Crystal record: RbRaF6 (Pm-3)

The starting structure is a guess, made by putting other elements into another crystal's structure, with its cell estimated from like compounds, by learned potentials and a fit to DFT's volumes.

The geometry is from r2SCAN (our DFT code, 540 eV cutoff) under symmetry constraints. Values from the hybrid HSE06 (our DFT code), PBEsol (our DFT code) and the machine-learned potential PET-MAD-S 1.6 follow a separate relaxation.

Computing times, on virtual CPUs of a shared AMD EPYC server
Method | k-points | One run
r2SCAN (our DFT code) | 8×8×8 | 50 s on 1 CPU
r2SCAN (VASP) | 8×8×8 | not given
PBEsol (our DFT code) | 8×8×8 | 41 s on 1 CPU
mBEEF (VASP) | 8×8×8 | not given
r2SCAN+SOC (our DFT code) | 8×8×8 | 81 s on 1 CPU
HSE06 (our DFT code) | 7×7×7 | 30 s on 8 CPUs
PET-MAD-S 1.6 | n/a | under 1 s on 1 CPU
One run is the wall time to compute the 8-atom cell from scratch, at fixed geometry with those k-points, plus any analysis of its bands, orbitals and charges, which differs between methods.

HSE06 tends to make a metal's bands too wide and its moments too large, so a GGA is often nearer to measurement. The density of states is a broadened average over interpolated bands, and can be 20% or more from the value at the Fermi level itself.

Property | Method and value
Formation energy (eV/atom) | r2SCAN gives −2.088, HSE06 gives −1.715, PBEsol gives −1.955, PET-MAD-S 1.6 gives −2.451
Volume per atom (Å³) | r2SCAN gives 17.52, HSE06 gives 18.08, PBEsol gives 17.31, PET-MAD-S 1.6 gives 15.62
Bulk modulus (GPa) | PBEsol gives 29
Density of states at E_F (states/eV per atom) | r2SCAN gives 1.36, HSE06 gives 0.91, PBEsol gives 1.38
Shear modulus (GPa) | PBEsol gives 13
Debye temperature from elasticity (K) | PBEsol gives 203

It has no band gap in r2SCAN, and the states at the Fermi level are mainly F p. It has none in HSE06 either. The hybrid HSE06 in the program VASP has no result, as it failed a test of convergence.

At 0 K, r2SCAN finds no imaginary vibration at the zone centre, though HSE06 finds it unstable against strain.

data_RbRaF6
_symmetry_space_group_name_H-M 'Pm-3'
_symmetry_Int_Tables_number 200
_cell_length_a 5.194
_cell_length_b 5.194
_cell_length_c 5.194
_cell_angle_alpha 90
_cell_angle_beta 90
_cell_angle_gamma 90
loop_
_atom_site_label
_atom_site_fract_x
_atom_site_fract_y
_atom_site_fract_z
F1 0 0.5 0.3033
Rb1 0 0 0
Ra1 0.5 0.5 0.5